Relaxed surfaces of LiCa3RuO6 (R-3c)

Miller indices refer to the conventional cell with roughly a = 9.3 Å, c = 10.8 Å. A slab's termination, or an adsorbate's site, needn't be the most stable one. Unless it was free, the lattice is the bulk crystal's, which may come from another functional.

A (11-20) slab with H added as an adsorbate (12 Ca, 1 H, 4 Li, 24 O and 4 Ru atoms, net moment 1 μB), relaxed in r2SCAN with the first 22 atoms held:
45
Lattice="6.405 0 0 -0.4383 8.8909 0 0 0 22.9116" pbc="T T F"
O 0.228 5.542 6.385
O 2.317 7.796 6.384
Ca 0.776 0.62 6.505
Ca 2.208 3.827 6.506
Ca 4.475 6.668 6.841
O 2.805 1.696 6.971
O 0.178 2.751 6.969
O 5.173 0.014 7.272
O 4.216 4.432 7.272
Ru 3.281 0.001 7.831
Li 4.693 2.224 7.782
Ru 6.108 4.444 7.831
Li 1.271 6.67 7.814
O 1.566 4.553 8.534
O 0.979 8.783 8.534
O 5.733 6.087 8.858
O 3.217 7.25 8.857
Ca 1.492 2.223 9.291
O 3.746 1.051 9.428
O 5.642 3.393 9.427
Ca 3.607 5.069 9.62
Ca 5.343 8.268 9.62
Ca 0.421 5.078 10.795
Ca 2.115 8.312 10.807
O 0.526 1.027 10.961
O 2.415 3.395 11.039
Ca 4.735 2.199 11.115
O 2.543 6.1 11.505
O -0.044 7.219 11.639
O 4.775 4.541 11.833
O 4.136 8.725 11.893
Li 4.391 6.67 12.232
Ru 0.061 0.017 12.582
Li 1.551 2.149 12.637
Ru 2.928 4.48 12.586
O 1.994 0.093 13.146
O 1.066 4.523 13.195
O 6.017 1.724 13.421
O 3.4 2.831 13.501
Ca 1.327 6.759 13.578
Ca 3.976 0.683 13.895
Ca 5.461 3.866 13.884
O 3.565 5.697 13.95
H 4.868 7.074 14.269
O 5.574 7.751 14.322

A (11-20) slab with H added as an adsorbate (12 Ca, 1 H, 4 Li, 24 O and 4 Ru atoms, net moment 1 μB), relaxed in r2SCAN with the first 22 atoms held:
45
Lattice="6.405 0 0 -0.4383 8.8909 0 0 0 22.9116" pbc="T T F"
O 0.228 5.542 6.385
O 2.317 7.796 6.384
Ca 0.776 0.62 6.505
Ca 2.208 3.827 6.506
Ca 4.475 6.668 6.841
O 2.805 1.696 6.971
O 0.178 2.751 6.969
O 5.173 0.014 7.272
O 4.216 4.432 7.272
Ru 3.281 0.001 7.831
Li 4.693 2.224 7.782
Ru 6.108 4.444 7.831
Li 1.271 6.67 7.814
O 1.566 4.553 8.534
O 0.979 8.783 8.534
O 5.733 6.087 8.858
O 3.217 7.25 8.857
Ca 1.492 2.223 9.291
O 3.746 1.051 9.428
O 5.642 3.393 9.427
Ca 3.607 5.069 9.62
Ca 5.343 8.268 9.62
Ca 0.415 5.068 10.8
Ca 2.135 8.314 10.807
O 0.534 1.005 10.93
O 2.416 3.388 11.014
Ca 4.727 2.205 11.114
O 2.536 6.102 11.518
O -0.054 7.201 11.727
O 4.769 4.543 11.829
O 4.158 8.739 11.888
Li 4.413 6.665 12.35
Ru 0.094 0.049 12.576
Ru 2.921 4.458 12.577
Li 1.566 2.187 12.693
O 2.011 0.084 13.179
O 1.054 4.495 13.179
O 6.051 1.759 13.407
O 3.403 2.799 13.477
Ca 1.374 6.723 13.557
Ca 4.017 0.653 13.885
Ca 5.436 3.888 13.881
O 3.521 5.622 13.959
O 5.616 7.985 14.428
H -0.266 8.554 15.007

A (11-20) slab (12 Ca, 4 Li, 24 O and 4 Ru atoms), relaxed in r2SCAN with the first 22 atoms held:
44
Lattice="6.405 0 0 -0.4383 8.8909 0 0 0 22.9116" pbc="T T F"
O 0.228 5.542 6.385
O 2.317 7.796 6.384
Ca 0.776 0.62 6.505
Ca 2.208 3.827 6.506
Ca 4.475 6.668 6.841
O 2.805 1.696 6.971
O 0.178 2.751 6.969
O 5.173 0.014 7.272
O 4.216 4.432 7.272
Ru 3.281 0.001 7.831
Li 4.693 2.224 7.782
Ru 6.108 4.444 7.831
Li 1.271 6.67 7.814
O 1.566 4.553 8.534
O 0.979 8.783 8.534
O 5.733 6.087 8.858
O 3.217 7.25 8.857
Ca 1.492 2.223 9.291
O 3.746 1.051 9.428
O 5.642 3.393 9.427
Ca 3.607 5.069 9.62
Ca 5.343 8.268 9.62
Ca 0.402 5.068 10.791
Ca 2.141 8.268 10.789
O 0.54 1.053 10.982
O 2.441 3.393 10.985
Ca 4.694 2.224 11.12
O 2.529 6.089 11.555
O 0.012 7.249 11.558
O 4.767 4.555 11.88
O 4.18 8.784 11.88
Ru 0.077 0.004 12.58
Li 1.494 2.223 12.634
Ru 2.904 4.446 12.581
Li 4.476 6.672 12.595
O 1.97 0.018 13.136
O 1.012 4.434 13.138
O 6.007 1.699 13.439
O 3.379 2.753 13.444
Ca 1.272 6.67 13.568
Ca 3.978 0.623 13.907
Ca 5.41 3.827 13.907
O 3.426 5.546 14.029
O 5.522 7.8 14.031

A (11-20) slab (12 Ca, 4 Li, 24 O and 4 Ru atoms), relaxed in HSE06+D4 with the first 22 atoms held:
44
Lattice="6.405 0 0 -0.4383 8.8909 0 0 0 22.9116" pbc="T T F"
O 0.228 5.542 6.385
O 2.317 7.796 6.384
Ca 0.776 0.62 6.505
Ca 2.208 3.827 6.506
Ca 4.475 6.668 6.841
O 2.805 1.696 6.971
O 0.178 2.751 6.969
O 5.173 0.014 7.272
O 4.216 4.432 7.272
Ru 3.281 0.001 7.831
Li 4.693 2.224 7.782
Ru 6.108 4.444 7.831
Li 1.271 6.67 7.814
O 1.566 4.553 8.534
O 0.979 8.783 8.534
O 5.733 6.087 8.858
O 3.217 7.25 8.857
Ca 1.492 2.223 9.291
O 3.746 1.051 9.428
O 5.642 3.393 9.427
Ca 3.607 5.069 9.62
Ca 5.343 8.268 9.62
Ca 0.4 5.076 10.775
Ca 2.146 8.26 10.775
O 0.538 1.047 10.974
O 2.446 3.398 10.974
Ca 4.694 2.223 11.097
O 2.532 6.076 11.539
O 0.014 7.26 11.539
O 4.757 4.555 11.86
O 4.194 8.782 11.86
Ru 0.078 0.002 12.556
Li 1.493 2.222 12.596
Ru 2.905 4.443 12.556
Li 4.476 6.667 12.579
O 1.961 0.011 13.105
O 1.022 4.434 13.105
O 6.009 1.684 13.407
O 3.38 2.761 13.406
Ca 1.272 6.668 13.532
Ca 3.966 0.633 13.86
Ca 5.423 3.811 13.86
O 3.423 5.528 13.987
O 5.527 7.806 13.987

A (11-20) slab with H added as an adsorbate (12 Ca, 1 H, 4 Li, 24 O and 4 Ru atoms, net moment 1 μB), relaxed in HSE06+D4 with the first 22 atoms held:
45
Lattice="6.405 0 0 -0.4383 8.8909 0 0 0 22.9116" pbc="T T F"
O 0.228 5.542 6.385
O 2.317 7.796 6.384
Ca 0.776 0.62 6.505
Ca 2.208 3.827 6.506
Ca 4.475 6.668 6.841
O 2.805 1.696 6.971
O 0.178 2.751 6.969
O 5.173 0.014 7.272
O 4.216 4.432 7.272
Ru 3.281 0.001 7.831
Li 4.693 2.224 7.782
Ru 6.108 4.444 7.831
Li 1.271 6.67 7.814
O 1.566 4.553 8.534
O 0.979 8.783 8.534
O 5.733 6.087 8.858
O 3.217 7.25 8.857
Ca 1.492 2.223 9.291
O 3.746 1.051 9.428
O 5.642 3.393 9.427
Ca 3.607 5.069 9.62
Ca 5.343 8.268 9.62
Ca 0.416 5.086 10.783
Ca 2.12 8.308 10.791
O 0.519 1.018 10.944
O 2.415 3.401 11.032
Ca 4.739 2.195 11.091
O 2.544 6.088 11.491
O -0.049 7.227 11.628
O 4.76 4.541 11.814
O 4.138 8.726 11.875
Li 4.386 6.674 12.206
Ru 0.058 0.015 12.556
Li 1.551 2.135 12.605
Ru 2.924 4.478 12.564
O 1.99 0.084 13.108
O 1.074 4.529 13.165
O 6.008 1.709 13.383
O 3.394 2.846 13.471
Ca 1.334 6.76 13.547
Ca 5.47 3.854 13.837
Ca 3.958 0.696 13.85
O 3.557 5.683 13.91
H 4.882 7.084 14.236
O 5.582 7.761 14.285
